Relaxed structures: Fm-3m Rh(110) on Pm-3m Cu3Au(110)

2 cells of Rh(110) on 1 of Cu3Au(110), with [001] along [001]; the film is strained by −1.8% and −1.8% in the plane and +1.5% along its normal. The learned potential PET-MAD placed the film on the substrate, for up to three pairs of terminations. DFT then relaxed up to 6 Å on each side of the interface, with the rest of the substrate held and the rest of the film rigid, and the same atoms of each slab alone.

The interface (Au5Cu15Rh18), relaxed in r2SCAN+rVV10:
38
Lattice="3.726 0 0 0 5.2693 0 0 0 38.4" pbc="T T F"
Au 0.001 2.634 7.298
Cu 3.724 0 7.374
Cu 1.863 1.32 8.56
Cu 1.863 3.95 8.559
Cu 3.716 2.634 9.91
Au 0.002 5.268 9.932
Cu 1.863 1.324 11.211
Cu 1.863 3.948 11.213
Cu 0 0 12.526
Au 0 2.635 12.526
Cu 1.863 1.317 13.844
Cu 1.863 3.952 13.844
Au 0 0 15.178
Cu 0 2.634 15.162
Cu 1.863 1.31 16.475
Cu 1.863 3.959 16.476
Au 0 2.633 17.752
Cu 0 5.267 17.826
Cu 1.863 1.279 19.093
Cu 1.863 3.985 19.093
Rh 0 2.632 20.444
Rh 0 5.266 20.398
Rh 1.863 1.312 21.767
Rh 1.863 3.952 21.767
Rh 0 2.631 23.119
Rh 0 5.266 23.113
Rh 1.863 1.314 24.471
Rh 1.863 3.949 24.471
Rh 0 2.631 25.833
Rh 0 5.266 25.833
Rh 1.863 1.314 27.141
Rh 1.863 3.948 27.141
Rh 0.002 2.631 28.523
Rh 0.002 5.266 28.523
Rh 1.865 1.311 29.897
Rh 1.865 3.946 29.897
Rh 0.004 2.628 31.134
Rh 0.004 5.263 31.134

The strained slab of Fm-3m Rh(110) alone (Rh18), relaxed in r2SCAN+rVV10:
18
Lattice="3.726 0 0 0 5.2693 0 0 0 24" pbc="T T F"
Rh 3.725 2.631 6.684
Rh 3.725 5.266 6.684
Rh 1.862 1.314 7.935
Rh 1.862 3.948 7.935
Rh 3.724 2.631 9.3
Rh 3.725 5.266 9.3
Rh 1.861 1.314 10.669
Rh 1.861 3.949 10.669
Rh 3.724 2.632 12.012
Rh 3.724 5.266 12.012
Rh 1.861 1.314 13.32
Rh 1.861 3.949 13.32
Rh 0 2.631 14.702
Rh 0 5.266 14.702
Rh 1.864 1.311 16.076
Rh 1.864 3.946 16.076
Rh 0.002 2.628 17.313
Rh 0.002 5.263 17.313

The interface (Au5Cu15Rh18), relaxed in r2SCAN+rVV10:
38
Lattice="3.726 0 0 0 5.2693 0 0 0 38.4" pbc="T T F"
Cu 1.862 1.419 7.339
Cu 1.863 3.848 7.34
Cu 3.725 2.635 8.427
Au 0 5.269 8.372
Cu 1.863 1.297 9.804
Cu 1.863 3.973 9.805
Cu 3.725 0 11.062
Au 0.001 2.634 11.083
Cu 1.863 1.317 12.382
Cu 1.863 3.952 12.382
Au 0 0 13.699
Cu 0 2.635 13.699
Cu 1.863 1.312 15.036
Cu 1.863 3.958 15.037
Cu 3.725 0 16.31
Au 3.725 2.634 16.329
Cu 1.862 1.336 17.65
Cu 1.862 3.93 17.651
Au 3.725 5.268 18.878
Cu 3.725 2.633 19.004
Rh 1.861 1.336 20.361
Rh 1.861 3.931 20.361
Rh 3.724 2.633 21.707
Rh 3.724 5.268 21.719
Rh 1.861 1.315 23.059
Rh 1.861 3.951 23.06
Rh 3.724 2.633 24.416
Rh 3.724 5.268 24.415
Rh 1.861 1.316 25.773
Rh 1.861 3.951 25.773
Rh 3.725 2.633 27.082
Rh 3.725 5.267 27.082
Rh 1.863 1.316 28.463
Rh 1.863 3.95 28.463
Rh 0.001 2.63 29.837
Rh 0.001 5.265 29.837
Rh 1.865 1.312 31.074
Rh 1.865 3.947 31.074
